Relaxed surfaces of ZrGeSb (Pnma)

Miller indices refer to the conventional cell with roughly a = 7.2 Å, b = 3.9 Å, c = 9.1 Å. A slab's termination, or an adsorbate's site, needn't be the most stable one. Unless it was free, the lattice is the bulk crystal's, which may come from another functional.

A (101) slab (8 Ge, 8 Sb and 8 Zr atoms), relaxed in RPBE:
24
Lattice="3.8517 0 0 0 12.0012 0 0 0 25.8557" pbc="T T F"
Sb 0.963 2.435 7.399
Zr 2.889 0.372 7.902
Sb 2.889 9.379 8.423
Ge 0.963 5.841 9.162
Zr 2.889 3.605 9.391
Ge 0.963 11.103 9.648
Ge 2.889 0.834 10.589
Zr 0.963 8.323 10.583
Ge 2.889 6.138 10.867
Sb 0.963 2.838 11.563
Zr 0.963 11.777 12.495
Sb 2.889 9.507 12.602
Sb 0.963 6.68 13.253
Zr 2.889 4.41 13.361
Sb 2.889 1.347 14.293
Ge 0.963 10.049 14.988
Ge 0.963 3.352 15.266
Zr 2.889 7.864 15.273
Ge 2.889 5.084 16.208
Zr 0.963 0.581 16.465
Ge 2.889 10.346 16.694
Sb 0.963 6.808 17.433
Zr 0.963 3.814 17.954
Sb 2.889 1.751 18.457

A (101) slab with H added as an adsorbate (16 Ge, 1 H, 16 Sb and 16 Zr atoms), relaxed in RPBE with the first 32 atoms held:
49
Lattice="7.7034 0 0 0 12.0012 0 0 0 25.8557" pbc="T T F"
Sb 0.963 2.435 6.149
Sb 4.815 2.435 6.149
Zr 2.889 0.372 6.652
Zr 6.74 0.372 6.652
Sb 2.889 9.379 7.173
Sb 6.74 9.379 7.173
Ge 0.963 5.841 7.912
Ge 4.815 5.841 7.912
Zr 2.889 3.605 8.141
Zr 6.74 3.605 8.141
Ge 0.963 11.103 8.398
Ge 4.815 11.103 8.398
Ge 2.889 0.834 9.339
Ge 6.74 0.834 9.339
Zr 0.963 8.323 9.333
Zr 4.815 8.323 9.333
Ge 2.889 6.138 9.617
Ge 6.74 6.138 9.617
Sb 0.963 2.838 10.313
Sb 4.815 2.838 10.313
Zr 0.963 11.777 11.245
Zr 4.815 11.777 11.245
Sb 2.889 9.507 11.352
Sb 6.74 9.507 11.352
Sb 0.963 6.68 12.003
Sb 4.815 6.68 12.003
Zr 2.889 4.41 12.111
Zr 6.74 4.41 12.111
Sb 2.889 1.347 13.043
Sb 6.74 1.347 13.043
Ge 0.963 10.049 13.738
Ge 4.815 10.049 13.738
Zr 6.74 7.85 14.027
Zr 2.888 7.867 13.999
Ge 0.968 3.348 14.062
Ge 4.807 3.348 14.062
Ge 2.888 5.084 14.894
Ge 6.74 5.064 14.997
Zr 0.926 0.568 15.203
Zr 4.85 0.568 15.203
Ge 2.889 10.348 15.436
Ge 6.74 10.338 15.441
Sb 0.97 6.815 16.141
Sb 4.804 6.815 16.141
Zr 1.201 3.862 16.819
Zr 4.574 3.862 16.819
Sb 6.739 1.915 17.137
Sb 2.888 1.549 17.184
H 2.887 4.496 17.799

A (101) slab with H added as an adsorbate (16 Ge, 1 H, 16 Sb and 16 Zr atoms), relaxed in RPBE with the first 32 atoms held:
49
Lattice="7.7034 0 0 0 12.0012 0 0 0 25.8557" pbc="T T F"
Sb 0.963 2.435 6.149
Sb 4.815 2.435 6.149
Zr 2.889 0.372 6.652
Zr 6.74 0.372 6.652
Sb 2.889 9.379 7.173
Sb 6.74 9.379 7.173
Ge 0.963 5.841 7.912
Ge 4.815 5.841 7.912
Zr 2.889 3.605 8.141
Zr 6.74 3.605 8.141
Ge 0.963 11.103 8.398
Ge 4.815 11.103 8.398
Ge 2.889 0.834 9.339
Ge 6.74 0.834 9.339
Zr 0.963 8.323 9.333
Zr 4.815 8.323 9.333
Ge 2.889 6.138 9.617
Ge 6.74 6.138 9.617
Sb 0.963 2.838 10.313
Sb 4.815 2.838 10.313
Zr 0.963 11.777 11.245
Zr 4.815 11.777 11.245
Sb 2.889 9.507 11.352
Sb 6.74 9.507 11.352
Sb 0.963 6.68 12.003
Sb 4.815 6.68 12.003
Zr 2.889 4.41 12.111
Zr 6.74 4.41 12.111
Sb 2.889 1.347 13.043
Sb 6.74 1.347 13.043
Ge 0.963 10.049 13.738
Ge 4.815 10.049 13.738
Ge 0.968 3.341 14.019
Ge 4.81 3.341 14.019
Zr 6.74 7.865 14.04
Zr 2.889 7.868 14.053
Ge 2.889 5.07 14.966
Ge 6.74 5.063 14.952
Zr 0.925 0.602 15.221
Zr 4.853 0.602 15.221
Ge 6.74 10.364 15.448
Ge 2.889 10.517 15.379
H 2.889 8.97 15.969
Sb 0.935 6.764 16.203
Sb 4.843 6.764 16.203
Zr 0.967 3.797 16.705
Zr 4.811 3.797 16.705
Sb 2.889 1.731 17.226
Sb 6.74 1.736 17.257

A (101) slab with CH3 added as an adsorbate (1 C, 16 Ge, 3 H, 16 Sb and 16 Zr atoms), relaxed in RPBE with the first 32 atoms held:
52
Lattice="7.7034 0 0 0 12.0012 0 0 0 25.8557" pbc="T T F"
Sb 0.963 2.435 6.149
Sb 4.815 2.435 6.149
Zr 2.889 0.372 6.652
Zr 6.74 0.372 6.652
Sb 2.889 9.379 7.173
Sb 6.74 9.379 7.173
Ge 0.963 5.841 7.912
Ge 4.815 5.841 7.912
Zr 2.889 3.605 8.141
Zr 6.74 3.605 8.141
Ge 0.963 11.103 8.398
Ge 4.815 11.103 8.398
Ge 2.889 0.834 9.339
Ge 6.74 0.834 9.339
Zr 0.963 8.323 9.333
Zr 4.815 8.323 9.333
Ge 2.889 6.138 9.617
Ge 6.74 6.138 9.617
Sb 0.963 2.838 10.313
Sb 4.815 2.838 10.313
Zr 0.963 11.777 11.245
Zr 4.815 11.777 11.245
Sb 2.889 9.507 11.352
Sb 6.74 9.507 11.352
Sb 0.963 6.68 12.003
Sb 4.815 6.68 12.003
Zr 2.889 4.41 12.111
Zr 6.74 4.41 12.111
Sb 2.889 1.347 13.043
Sb 6.74 1.347 13.043
Ge 0.963 10.049 13.738
Ge 4.815 10.049 13.738
Zr 6.74 7.847 14.021
Zr 2.889 7.861 14.003
Ge 0.975 3.342 14.061
Ge 4.803 3.342 14.061
Ge 2.889 5.074 14.911
Ge 6.74 5.044 14.996
Zr 0.925 0.57 15.199
Zr 4.853 0.57 15.199
Ge 2.889 10.344 15.436
Ge 6.74 10.342 15.439
Sb 0.951 6.811 16.129
Sb 4.826 6.811 16.129
Zr 1.23 3.851 16.855
Zr 4.547 3.851 16.855
Sb 6.74 1.944 17.125
Sb 2.889 1.503 17.186
C 2.889 4.638 18.568
H 2.889 5.73 18.682
H 2.038 4.244 19.172
H 3.739 4.244 19.172

A (101) slab with CH3 added as an adsorbate (1 C, 16 Ge, 3 H, 16 Sb and 16 Zr atoms), relaxed in RPBE with the first 32 atoms held:
52
Lattice="7.7034 0 0 0 12.0012 0 0 0 25.8557" pbc="T T F"
Sb 0.963 2.435 6.149
Sb 4.815 2.435 6.149
Zr 2.889 0.372 6.652
Zr 6.74 0.372 6.652
Sb 2.889 9.379 7.173
Sb 6.74 9.379 7.173
Ge 0.963 5.841 7.912
Ge 4.815 5.841 7.912
Zr 2.889 3.605 8.141
Zr 6.74 3.605 8.141
Ge 0.963 11.103 8.398
Ge 4.815 11.103 8.398
Ge 2.889 0.834 9.339
Ge 6.74 0.834 9.339
Zr 0.963 8.323 9.333
Zr 4.815 8.323 9.333
Ge 2.889 6.138 9.617
Ge 6.74 6.138 9.617
Sb 0.963 2.838 10.313
Sb 4.815 2.838 10.313
Zr 0.963 11.777 11.245
Zr 4.815 11.777 11.245
Sb 2.889 9.507 11.352
Sb 6.74 9.507 11.352
Sb 0.963 6.68 12.003
Sb 4.815 6.68 12.003
Zr 2.889 4.41 12.111
Zr 6.74 4.41 12.111
Sb 2.889 1.347 13.043
Sb 6.74 1.347 13.043
Ge 0.963 10.049 13.738
Ge 4.815 10.049 13.738
Ge 0.964 3.298 14.042
Ge 4.815 3.356 14.024
Zr 2.889 7.863 14.011
Zr 6.74 7.863 14.01
Ge 2.867 5.06 14.987
Ge 6.761 5.061 14.987
Zr 0.963 0.584 15.228
Zr 4.816 0.581 15.21
Ge 2.889 10.348 15.436
Ge 6.74 10.348 15.436
Sb 0.962 6.845 16.114
Sb 4.815 6.77 16.154
Zr 4.815 3.768 16.734
Zr 0.966 3.909 16.985
Sb 2.886 1.716 17.197
Sb 6.746 1.719 17.204
C 1.018 4.614 19.146
H 0.135 5.23 19.388
H 1.908 5.227 19.371
H 1.023 3.746 19.827
